Relaxed structures from a DFT study of a recoiling N atom in Si3N4; β-Si3N4 structure, off the threefold axes, bonded to 3 Si, 182-atom cell at 0 K, 62° from pointing at a bonded neighbour, on a line that passes 0.0 Å from the N atom 4.8 Å ahead

They can include metastable forms, forms that only their symmetry keeps from distorting, and reference structures, such as a clean host or a free molecule. Many lattices were held, and may come from another functional. Learned potentials proposed many of the starting structures, and made any amorphous part.

A supercell after a recoil (104 N and 78 Si atoms), relaxed in r2SCAN:
182
Lattice="11.4032 6.5836 0 11.4032 -6.5836 2.9051 7.6021 0 -11.6204" pbc="T T T"
N 12.768 -0.162 -10.892
Si 10.477 1.101 -10.903
Si 13.239 1.529 -10.898
N 11.738 2.223 -10.911
N 16.243 2.304 -10.899
Si 18.745 4.007 -10.89
N 20.33 4.749 -10.877
N 18.933 -2.101 -9.476
N 11.358 -2.097 -9.44
N 14.146 -2.105 -9.441
Si 9.785 -1.402 -9.437
Si 17.35 -1.418 -9.446
Si 12.762 -1.096 -9.428
Si 20.342 -1.098 -9.441
N 17.546 0.306 -9.442
N 25.128 0.273 -9.433
N 13.956 1.945 -9.401
N 21.384 2.052 -9.44
Si 15.455 2.786 -9.424
Si 22.959 2.751 -9.438
N 15.157 4.481 -9.441
N 17.935 4.505 -9.442
Si 16.527 5.528 -9.44
Si 9.969 1.255 -8.067
N 11.374 2.266 -8.056
Si 16.696 -4.969 -7.986
N 19.555 -4.446 -8.016
N 15.106 -4.31 -7.985
Si 22.426 -2.773 -7.958
Si 14.942 -2.597 -7.979
N 16.52 -1.876 -7.989
N 24.094 -1.924 -7.984
N 12.75 -0.132 -7.994
N 20.351 -0.136 -7.991
N 27.968 -0.111 -7.99
Si 17.604 1.245 -7.98
Si 25.142 1.224 -7.982
Si 12.988 1.588 -8.002
Si 20.555 1.583 -7.991
N 16.245 2.308 -7.961
N 18.981 2.289 -7.995
N 23.755 2.265 -7.985
Si 18.743 4.002 -7.995
N 20.323 4.75 -8.006
N 16.551 6.461 -7.978
N 20.921 -4.165 -7.696
Si 24.939 -1.459 -6.559
N 9.968 0.306 -6.584
N 17.444 -4.48 -6.495
Si 19.041 -3.842 -6.526
N 11.344 -2.11 -6.539
N 14.128 -2.09 -6.533
N 18.962 -2.115 -6.522
N 21.813 -1.992 -6.496
Si 9.765 -1.413 -6.544
Si 17.368 -1.435 -6.535
Si 12.727 -1.075 -6.531
Si 20.357 -1.081 -6.526
N 17.554 0.289 -6.534
N 25.118 0.276 -6.529
N 13.805 2.036 -6.54
N 21.375 2.047 -6.537
Si 15.389 2.756 -6.527
Si 22.952 2.755 -6.532
N 15.17 4.467 -6.515
N 17.95 4.502 -6.539
Si 13.58 5.136 -6.527
Si 16.542 5.511 -6.53
Si 16.68 -4.981 -5.054
N 19.906 -4.414 -5.117
N 12.348 -4.33 -5.083
Si 14.932 -2.59 -5.076
Si 22.57 -2.571 -5.087
N 8.927 -1.87 -5.097
N 16.519 -1.886 -5.084
N 24.171 -1.931 -5.066
N 5.16 -0.129 -5.076
N 12.762 -0.127 -5.081
N 20.353 -0.126 -5.074
Si 9.991 1.24 -5.113
Si 17.584 1.229 -5.076
Si 25.141 1.223 -5.077
Si 12.96 1.596 -5.087
Si 20.545 1.592 -5.083
N 8.575 2.236 -5.105
N 11.371 2.278 -5.103
N 16.185 2.252 -5.072
N 18.959 2.278 -5.086
Si 11.158 3.993 -5.082
Si 18.751 3.992 -5.09
N 12.742 4.69 -5.072
N 15.1 -4.308 -5.047
N 9.966 0.289 -3.654
N 17.55 -4.535 -3.619
Si 19.146 -3.871 -3.64
Si 11.556 -3.829 -3.629
N 11.353 -2.114 -3.632
N 14.134 -2.091 -3.62
N 18.961 -2.147 -3.646
N 21.749 -2.109 -3.63
Si 17.368 -1.456 -3.632
Si 9.766 -1.433 -3.64
Si 5.137 -1.081 -3.63
Si 12.734 -1.075 -3.625
Si 20.338 -1.094 -3.637
N 17.555 0.271 -3.627
N 25.133 0.278 -3.621
N 6.2 2.035 -3.627
N 13.794 2.04 -3.632
N 21.377 2.052 -3.634
Si 7.783 2.749 -3.646
Si 15.374 2.75 -3.626
N 10.348 4.491 -3.632
N 15.158 4.465 -3.617
N 17.941 4.482 -3.637
Si 13.571 5.151 -3.621
Si 13.768 -5.353 -2.17
Si 16.739 -4.988 -2.161
N 12.365 -4.334 -2.179
N 15.149 -4.314 -2.157
Si 7.349 -2.603 -2.189
Si 14.945 -2.598 -2.17
N 8.926 -1.88 -2.188
N 16.533 -1.902 -2.176
N 5.167 -0.14 -2.177
N 12.765 -0.13 -2.172
N 20.367 -0.139 -2.187
Si 10.006 1.236 -2.2
Si 17.578 1.22 -2.175
Si 5.38 1.582 -2.169
Si 12.961 1.592 -2.179
Si 20.545 1.587 -2.189
N 16.18 2.244 -2.176
N 8.645 2.297 -2.215
N 11.381 2.279 -2.185
N 18.956 2.264 -2.188
Si 11.148 3.992 -2.177
N 12.731 4.703 -2.166
N 6.355 1.944 -0.773
Si 7.854 2.783 -0.753
N 13.744 -6.292 -0.71
N 9.964 -4.535 -0.735
Si 11.556 -3.842 -0.73
N 6.54 -2.107 -0.737
N 11.351 -2.122 -0.729
N 14.141 -2.104 -0.716
N 18.963 -2.123 -0.741
Si 17.368 -1.454 -0.72
Si 9.763 -1.433 -0.732
Si 5.138 -1.107 -0.744
Si 12.739 -1.085 -0.72
Si 20.341 -1.083 -0.733
N 2.451 0.251 -0.725
N 9.96 0.294 -0.736
N 17.534 0.272 -0.722
N 13.79 2.042 -0.726
Si 15.373 2.732 -0.724
N 15.163 4.443 -0.715
N 10.339 4.5 -0.726
Si 13.583 5.13 -0.726
Si 13.782 -5.338 0.749
N 12.347 -4.353 0.735
Si 7.341 -2.603 0.719
Si 14.956 -2.598 0.742
N 8.91 -1.868 0.717
N 16.544 -1.912 0.731
N 12.771 -0.131 0.73
N 20.358 -0.13 0.713
Si 10.006 1.245 0.72
Si 17.552 1.215 0.734
Si 12.959 1.588 0.727
Si 20.496 1.593 0.698
N 16.163 2.249 0.737
N 11.383 2.292 0.722
N 18.916 2.267 0.697
N 15.182 -4.317 0.752
N 9.854 -4.487 2.144
Si 11.435 -3.828 2.12
N 14.135 -2.118 2.175
N 18.96 -2.105 2.175
Si 17.338 -1.463 2.212
Si 20.333 -1.06 2.177
